Relaxed structures: In2Ga3P3S3

One point defect at a time was put into In2Ga3P3S3: P vacancy (next to 4 Ga); S interstitial. The perfect cell has 33 atoms. Its lattice was held, and the atoms relaxed.

In2Ga3P3S3 (Pm), relaxed in r2SCAN:
{"group": "Pm", "cell": {"a": 3.9, "b": 11.934, "c": 5.483, "beta": 90.0}, "sites": [["Ga", "1a", 0.9999, 0, 0.9843], ["Ga", "2c", 0.4999, 0.1587, 0.489], ["In", "2c", 0.9998, 0.3367, 0.9994], ["P", "1a", 0.4999, 0, 0.2309], ["P", "2c", 0.9999, 0.1603, 0.7338], ["S", "1b", 0.001, 0.5, 0.7458], ["S", "2c", 0.4999, 0.3289, 0.2898]]}

In2Ga3P3S3 (Pm), relaxed in PBEsol:
{"group": "Pm", "cell": {"a": 3.881, "b": 11.855, "c": 5.452, "beta": 90.0}, "sites": [["Ga", "1a", 0.9999, 0, 0.9836], ["Ga", "2c", 0.5, 0.16, 0.488], ["In", "2c", 0.9999, 0.3377, 0.0001], ["P", "1a", 0.5, 0, 0.2308], ["P", "2c", 0, 0.1612, 0.734], ["S", "1b", 0.0007, 0.5, 0.7395], ["S", "2c", 0.4999, 0.3326, 0.2934]]}

In2Ga3P3S3 (Pm), relaxed in r2SCAN+D4:
{"group": "Pm", "cell": {"a": 3.884, "b": 11.872, "c": 5.452, "beta": 90.0}, "sites": [["Ga", "1a", 0.9999, 0, 0.9844], ["Ga", "2c", 0.4999, 0.1594, 0.489], ["In", "2c", 0.9998, 0.3375, 0.9994], ["P", "1a", 0.4999, 0, 0.2312], ["P", "2c", 0.9999, 0.1606, 0.7342], ["S", "1b", 0.0014, 0.5, 0.7409], ["S", "2c", 0.4999, 0.3307, 0.2916]]}

A neutral P vacancy (next to 4 Ga) in In2Ga3P3S3 (Pm), 33-atom cell, spin-polarized, relaxed in r2SCAN:
32
Lattice="-3.8999 0 -5.4828 7.7999 0 -5.4828 0 -11.9338 0" pbc="T T T"
In 3.902 -7.978 -10.959
In 3.902 -3.956 -10.959
S 3.908 -5.967 -9.644
P 3.926 -10.1 -9.529
P 3.926 -1.833 -9.529
Ga 1.996 -10.028 -8.194
Ga 1.996 -1.906 -8.194
Ga 5.869 -10.591 -8.141
Ga 5.869 -1.343 -8.141
S 1.904 -8.028 -7.057
S 1.904 -3.906 -7.057
S 5.87 -8.484 -7.049
S 5.87 -3.449 -7.049
P 1.984 0 -6.798
P -1.965 0 -6.711
In 3.914 -7.947 -5.575
In 3.914 -3.987 -5.575
Ga 7.623 0 -5.518
In -0.041 -7.939 -5.407
In -0.041 -3.995 -5.407
Ga 0.04 0 -5.421
Ga 3.685 0 -5.211
S 4.054 -5.967 -4.234
P 0.005 -10.08 -3.998
P 3.908 -9.988 -4.005
S 0.057 -5.967 -4.043
P 0.005 -1.854 -3.998
P 3.908 -1.946 -4.005
Ga 1.941 -10.062 -2.65
Ga 1.941 -1.872 -2.65
S 1.964 -8.015 -1.582
S 1.964 -3.919 -1.582

A neutral P vacancy (next to 4 Ga) in In2Ga3P3S3 (Pm), 33-atom cell, spin-polarized, relaxed in PBEsol:
32
Lattice="-3.8805 0 -5.452 7.761 0 -5.452 0 -11.855 0" pbc="T T T"
S 3.89 -5.928 -9.567
P 3.909 -10.031 -9.48
P 3.909 -1.824 -9.48
Ga 5.831 -10.521 -8.076
Ga 1.987 -9.946 -8.142
Ga 1.987 -1.909 -8.142
Ga 5.831 -1.334 -8.076
S 5.836 -8.405 -7.031
S 1.891 -7.934 -7.026
S 1.891 -3.921 -7.026
S 5.836 -3.45 -7.031
P 1.981 0 -6.76
P -1.972 0 -6.66
In -3.875 -7.919 -5.454
In 3.891 -7.885 -5.537
In 3.891 -3.97 -5.537
In -3.875 -3.936 -5.454
Ga 7.536 0 -5.502
In -0.048 -7.878 -5.376
In -0.048 -3.977 -5.376
Ga 0.041 0 -5.387
Ga 3.727 0 -5.218
S 4.062 -5.928 -4.171
P -0.005 -10.006 -3.967
P 3.892 -9.917 -3.986
S 0.066 -5.928 -3.985
P 3.892 -1.938 -3.986
P -0.005 -1.849 -3.967
Ga 1.933 -9.993 -2.634
Ga 1.933 -1.862 -2.634
S 1.958 -7.927 -1.597
S 1.958 -3.928 -1.597

A neutral P vacancy (next to 4 Ga) in In2Ga3P3S3 (Pm), 33-atom cell, spin-polarized, relaxed in r2SCAN+D4:
32
Lattice="-3.884 0 -5.4519 7.7679 0 -5.4519 0 -11.8719 0" pbc="T T T"
In 3.885 -7.927 -10.898
In 3.885 -3.945 -10.898
S 3.916 -5.936 -9.561
P 3.909 -10.046 -9.479
P 3.909 -1.826 -9.479
Ga 5.84 -10.534 -8.088
Ga 1.985 -9.967 -8.148
Ga 1.985 -1.905 -8.148
Ga 5.84 -1.338 -8.088
S 5.843 -8.422 -7.021
S 1.892 -7.965 -7.022
S 1.892 -3.907 -7.022
S 5.843 -3.45 -7.021
P 1.978 0 -6.763
P -1.963 0 -6.672
In 3.893 -7.895 -5.542
In 3.893 -3.976 -5.542
Ga 7.574 0 -5.494
In -0.047 -7.89 -5.371
In -0.047 -3.982 -5.371
Ga 0.04 0 -5.393
Ga 3.697 0 -5.202
S 4.056 -5.936 -4.182
P 0 -10.026 -3.974
P 3.892 -9.935 -3.989
S 0.069 -5.936 -3.99
P 3.892 -1.937 -3.989
P 0 -1.846 -3.974
Ga 1.933 -10.005 -2.638
Ga 1.933 -1.867 -2.638
S 1.957 -7.954 -1.584
S 1.957 -3.918 -1.584

A neutral S interstitial in In2Ga3P3S3 (Pm), 33-atom cell, relaxed in r2SCAN:
34
Lattice="-3.8999 0 -5.4828 7.7999 0 -5.4828 0 -11.9338 0" pbc="T T T"
S 2.228 -5.96 -9.696
P 3.796 -10.003 -9.561
P 3.796 -1.918 -9.561
Ga 1.843 -10.058 -8.24
Ga 5.744 -10.047 -8.215
Ga 1.843 -1.862 -8.24
Ga 5.744 -1.873 -8.215
S 1.769 -8.076 -7.103
S 5.775 -8.027 -7.113
S 5.775 -3.893 -7.113
S 1.769 -3.845 -7.103
P 1.825 -11.927 -6.813
P 5.738 -11.927 -6.798
In 3.758 -8.045 -5.652
In 3.758 -3.876 -5.652
Ga -0.126 -11.927 -5.46
Ga 3.78 -11.927 -5.476
Ga 7.696 -11.927 -5.461
In -0.211 -7.849 -5.459
In -0.211 -4.071 -5.459
In 7.675 -7.791 -5.398
In 7.675 -4.13 -5.398
S -2.634 -5.96 -4.427
S 0.784 -5.96 -4.308
S 3.997 -5.96 -4.263
P -0.123 -10.011 -4.077
P 3.782 -10.035 -4.081
P -0.123 -1.91 -4.077
P 3.782 -1.885 -4.081
Ga 1.831 -10.029 -2.736
Ga 1.831 -1.892 -2.736
S 1.825 -8.038 -1.635
S 1.825 -3.883 -1.635
P 1.836 -11.927 -1.338

A neutral S interstitial in In2Ga3P3S3 (Pm), 33-atom cell, relaxed in PBEsol:
34
Lattice="-3.8805 0 -5.452 7.761 0 -5.452 0 -11.855 0" pbc="T T T"
S 2.257 -5.921 -9.62
P 3.775 -9.928 -9.507
P 3.775 -1.914 -9.507
Ga 1.829 -9.974 -8.19
Ga 5.71 -9.967 -8.16
Ga 1.829 -1.868 -8.19
Ga 5.71 -1.875 -8.16
S 1.748 -7.977 -7.08
S 5.744 -7.93 -7.094
S 1.748 -3.865 -7.08
S 5.744 -3.912 -7.094
P 1.809 -11.848 -6.777
P 5.705 -11.848 -6.757
In 3.736 -7.975 -5.628
In 3.736 -3.867 -5.628
Ga -0.132 -11.848 -5.428
Ga 3.755 -11.848 -5.443
Ga 7.655 -11.848 -5.427
In -0.218 -7.778 -5.42
In 7.641 -7.736 -5.376
In -0.218 -4.064 -5.42
In 7.641 -4.105 -5.376
S -2.587 -5.921 -4.377
S 0.826 -5.921 -4.251
S 3.99 -5.921 -4.208
P 3.758 -9.956 -4.062
P -0.128 -9.934 -4.055
P -0.128 -1.908 -4.055
P 3.758 -1.886 -4.062
Ga 1.818 -9.945 -2.719
Ga 1.818 -1.897 -2.719
S 1.813 -7.936 -1.645
S 1.813 -3.905 -1.645
P 1.822 -11.848 -1.334

A neutral S interstitial in In2Ga3P3S3 (Pm), 33-atom cell, relaxed in r2SCAN+D4:
34
Lattice="-3.884 0 -5.4519 7.7679 0 -5.4519 0 -11.8719 0" pbc="T T T"
S 2.24 -5.929 -9.623
P 3.778 -9.946 -9.509
P 3.778 -1.912 -9.509
Ga 1.832 -9.997 -8.193
Ga 5.718 -9.989 -8.167
Ga 1.832 -1.861 -8.193
Ga 5.718 -1.87 -8.167
S 1.753 -8.016 -7.065
S 5.749 -7.965 -7.082
S 5.749 -3.893 -7.082
S 1.753 -3.842 -7.065
P 1.815 -11.865 -6.778
P 5.712 -11.865 -6.76
In 3.739 -7.99 -5.619
In 3.739 -3.869 -5.619
Ga -0.13 -11.865 -5.433
Ga 3.762 -11.865 -5.447
Ga 7.662 -11.865 -5.431
In -0.22 -7.792 -5.418
In 7.649 -7.746 -5.375
In -0.22 -4.067 -5.418
In 7.649 -4.112 -5.375
S -2.597 -5.929 -4.393
S 0.806 -5.929 -4.256
S 3.994 -5.929 -4.208
P -0.126 -9.955 -4.058
P 3.765 -9.979 -4.062
P -0.126 -1.903 -4.058
P 3.765 -1.88 -4.062
Ga 1.821 -9.971 -2.725
Ga 1.821 -1.887 -2.725
S 1.819 -7.977 -1.64
S 1.819 -3.881 -1.64
P 1.824 -11.865 -1.334
